Relaxed crystal structures

Na2TiF6 (P-3m1), relaxed in r2SCAN:
{"group": "P-3m1", "cell": {"a": 9.503, "c": 4.588}, "sites": [["Na", "6g", 0.3424, 0, 0], ["Ti", "1a", 0, 0, 0], ["Ti", "2d", "1/3", "2/3", 0.4965], ["F", "6i", 0.0961, 0.9039, 0.7805], ["F", "6i", 0.2396, 0.7604, 0.2639], ["F", "6i", 0.4276, 0.5724, 0.7294]]}

TiF4 (I-4), relaxed in r2SCAN:
{"group": "I-4", "cell": {"a": 8.936, "c": 9.584}, "sites": [["Ti", "8g", 0.1382, 0.1657, 0.1406], ["Ti", "2d", 0, 0.5, 0.75], ["F", "4e", 0, 0, 0.1938], ["F", "8g", 0.2066, 0.0069, -0.0053], ["F", "8g", 0.2915, 0.0617, 0.251], ["F", "8g", 0.2734, 0.2836, 0.0689], ["F", "8g", 0.0753, 0.2763, 0.2769], ["F", "4f", 0, 0.5, 0.9353]]}

Ba3Ti4F18 (P-1), relaxed in r2SCAN:
{"group": "P-1", "cell": {"a": 7.39, "b": 7.488, "c": 7.535, "alpha": 89.15, "beta": 89.64, "gamma": 88.2}, "sites": [["Ba", "1a", 0, 0, 0], ["Ba", "1e", 0.5, 0.5, 0], ["Ba", "1f", 0.5, 0, 0.5], ["Ti", "1b", 0, 0, 0.5], ["Ti", "1c", 0, 0.5, 0], ["Ti", "1g", 0, 0.5, 0.5], ["Ti", "1h", 0.5, 0.5, 0.5], ["F", "2i", 0.0608, 0.5432, 0.2498], ["F", "2i", 0.0727, 0.2507, 0.4695], ["F", "2i", 0.1801, 0.9525, 0.3134], ["F", "2i", 0.1841, 0.9849, 0.6864], ["F", "2i", 0.1855, 0.3125, 0.9868], ["F", "2i", 0.1858, 0.6837, 0.9549], ["F", "2i", 0.2433, 0.5669, 0.5605], ["F", "2i", 0.4499, 0.317, 0.3178], ["F", "2i", 0.4956, 0.3176, 0.6825]]}

Sr3Ti4F18 (P-1), relaxed in r2SCAN:
{"group": "P-1", "cell": {"a": 7.116, "b": 7.217, "c": 7.246, "alpha": 89.17, "beta": 90.86, "gamma": 87.53}, "sites": [["Sr", "1a", 0, 0, 0], ["Sr", "1e", 0.5, 0.5, 0], ["Sr", "1f", 0.5, 0, 0.5], ["Ti", "1b", 0, 0, 0.5], ["Ti", "1c", 0, 0.5, 0], ["Ti", "1g", 0, 0.5, 0.5], ["Ti", "1h", 0.5, 0.5, 0.5], ["F", "2i", 0.0807, 0.5592, 0.2524], ["F", "2i", 0.0935, 0.2504, 0.4579], ["F", "2i", 0.1846, 0.9483, 0.3033], ["F", "2i", 0.1934, 0.9859, 0.6918], ["F", "2i", 0.1911, 0.3032, 0.9863], ["F", "2i", 0.1926, 0.6876, 0.9508], ["F", "2i", 0.243, 0.5808, 0.5788], ["F", "2i", 0.4459, 0.3097, 0.3112], ["F", "2i", 0.4951, 0.31, 0.6892]]}

Li3Ti4F18 (R-3), relaxed in r2SCAN:
{"group": "R-3", "cell": {"a": 10.418, "c": 13.187}, "sites": [["Ti", "3a", 0, 0, 0], ["Ti", "9d", 0.5, 0, 0.5], ["Li", "9e", 0.5, 0, 0], ["F", "18f", 0.1638, 0.1335, 0.0868], ["F", "18f", 0.2884, 0.2709, 0.2599], ["F", "18f", 0.2182, -0.0061, 0.2383]]}

Li5Ti4F18 (R-3), relaxed in r2SCAN:
{"group": "R-3", "cell": {"a": 10.15, "c": 13.383}, "sites": [["Ti", "3a", 0, 0, 0], ["Ti", "9d", 0.5, 0, 0.5], ["Li", "9e", 0.5, 0, 0], ["Li", "6c", 0, 0, 0.2387], ["F", "18f", 0.1599, 0.1434, 0.0856], ["F", "18f", 0.3106, 0.305, 0.2467], ["F", "18f", 0.1805, 0.0026, 0.2542]]}

Na3Ti4F18 (R-3), relaxed in r2SCAN:
{"group": "R-3", "cell": {"a": 10.683, "c": 13.248}, "sites": [["Ti", "3a", 0, 0, 0], ["Ti", "9d", 0.5, 0, 0.5], ["Na", "9e", 0.5, 0, 0], ["F", "18f", 0.1647, 0.1226, 0.0859], ["F", "18f", 0.2421, 0.1846, 0.2795], ["F", "18f", 0.2582, -0.0269, 0.195]]}

Pb3Ti4F18 (R-3), relaxed in r2SCAN:
{"group": "R-3", "cell": {"a": 10.389, "c": 12.199}, "sites": [["Pb", "9d", 0.5, 0, 0.5], ["Ti", "3b", 0, 0, 0.5], ["Ti", "9e", 0.5, 0, 0], ["F", "18f", 0.0029, 0.3746, 0.6822], ["F", "18f", 0.011, 0.8488, 0.415], ["F", "18f", 0.1006, 0.8958, 0.2063]]}
